Relaxed surfaces of Lu2Co2Ga (Immm)

Miller indices refer to the conventional cell with roughly a = 4.0 Å, b = 5.3 Å, c = 8.0 Å. A slab's termination, or an adsorbate's site, needn't be the most stable one. Unless it was free, the lattice is the bulk crystal's, which may come from another functional.

A (001) slab (8 Co, 4 Ga and 8 Lu atoms), relaxed in PBEsol:
20
Lattice="3.9426 0 0 0 5.2705 0 0 0 30.4812" pbc="T T F"
Lu 1.971 0 7.797
Co 0 1.21 9.249
Ga 1.971 2.635 9.173
Co 0 4.061 9.249
Lu 1.971 0 10.897
Lu 0 2.635 11.591
Co 1.971 1.477 13.244
Co 1.971 3.794 13.244
Ga 0 0 13.257
Lu 0 2.635 14.871
Lu 1.971 0 15.61
Co 0 1.158 17.237
Ga 1.971 2.635 17.224
Co 0 4.112 17.237
Lu 1.971 0 18.89
Lu 0 2.635 19.584
Co 1.971 1.426 21.232
Co 1.971 3.845 21.232
Ga 0 0 21.308
Lu 0 2.635 22.684

A (112) slab (12 Co, 6 Ga and 12 Lu atoms), relaxed in PBEsol:
30
Lattice="5.1713 0 0 -1.1829 6.4748 0 0 0 28.7033" pbc="T T F"
Lu 1.621 0.655 7.939
Co 3.028 3.001 7.944
Ga 3.035 5.395 8.127
Lu 0.469 3.713 8.403
Co 4.237 1.235 8.757
Co -0.544 5.653 10.019
Lu 3.105 3.237 10.438
Ga 0.55 1.572 10.628
Lu 1.963 6.378 10.849
Co 0.533 3.982 11.178
Co 2.009 1.826 12.579
Lu -0.573 5.899 12.88
Ga 2.021 4.228 13.124
Lu 4.629 2.559 13.34
Co 3.202 0.15 13.648
Co 3.53 4.503 15.056
Lu 2.104 2.094 15.364
Ga 4.711 0.425 15.579
Lu 0.951 5.228 15.823
Co -0.448 2.827 16.125
Co 1.028 0.671 17.526
Lu 3.586 4.75 17.854
Ga 1.011 3.081 18.075
Lu 3.627 1.416 18.265
Co 0.922 5.475 18.685
Co 2.495 3.417 19.947
Lu 1.092 0.94 20.301
Ga 2.514 5.733 20.577
Co 3.705 1.652 20.76
Lu -0.06 3.997 20.765

A (013) slab (12 Co, 6 Ga and 12 Lu atoms), relaxed in PBEsol:
30
Lattice="3.9426 0 0 1.9713 8.8551 0 0 0 28.4439" pbc="T T F"
Co 3.943 0.646 7.958
Lu 3.943 5.357 8.068
Ga 3.943 8.29 8.297
Lu 1.971 2.429 8.552
Co 1.971 7.024 8.927
Co 1.971 4.83 9.879
Lu 3.943 0.528 10.445
Ga 3.943 3.593 10.614
Lu 3.943 6.679 10.928
Co 1.971 2.306 11.319
Co 1.971 0.22 12.39
Lu 1.971 4.654 12.749
Ga 1.971 7.737 13.046
Lu 3.943 1.991 13.321
Co 3.943 6.411 13.686
Co 3.943 4.371 14.758
Lu 3.943 8.791 15.123
Ga 1.971 3.044 15.398
Lu 1.971 6.127 15.695
Co 3.943 1.706 16.053
Co 1.971 8.475 17.125
Lu 3.943 4.102 17.516
Ga 3.943 7.188 17.83
Lu 1.971 1.398 17.999
Co 1.971 5.951 18.564
Co 1.971 3.757 19.517
Lu 1.971 8.352 19.892
Ga 3.943 2.491 20.147
Lu 3.943 5.424 20.376
Co 1.971 1.28 20.486

A (011) slab (16 Co, 8 Ga and 16 Lu atoms), relaxed in PBEsol:
40
Lattice="5.1713 0 0 2.1655 7.2898 0 0 0 32.8301" pbc="T T F"
Ga 7.253 7.266 7.765
Lu 1.146 2.599 8.807
Lu 4.731 6.221 8.854
Co 3.721 1.437 9.012
Co 2.124 5.269 9.033
Lu 3.621 3.618 10.696
Lu 7.278 7.28 10.732
Co 2.463 1.039 10.808
Co 6.124 4.637 10.803
Ga 0.993 2.542 11.999
Ga 4.652 6.186 12.013
Co 4.638 4.045 13.239
Co 0.989 0.412 13.264
Lu 3.551 1.467 13.316
Lu 2.049 5.11 13.314
Lu 0.902 2.507 15.115
Lu 4.571 6.147 15.117
Co 3.466 3.564 15.18
Co 7.141 7.206 15.188
Ga 3.469 1.431 16.413
Ga 1.964 5.074 16.417
Co 5.629 6.588 17.642
Lu 0.862 0.358 17.714
Co 1.967 2.941 17.651
Lu 4.531 3.998 17.715
Lu 3.385 1.394 19.516
Lu 1.882 5.038 19.514
Co 0.795 2.46 19.591
Co 4.444 6.093 19.567
Ga 0.781 0.319 20.817
Ga 4.44 3.963 20.831
Co 4.481 1.868 22.027
Co 2.97 5.466 22.022
Lu 1.812 2.887 22.134
Lu 5.492 6.514 22.099
Co 3.309 1.236 23.798
Co 1.712 5.068 23.819
Lu 0.702 0.284 23.976
Lu 4.287 3.906 24.023
Ga 5.517 6.529 25.065
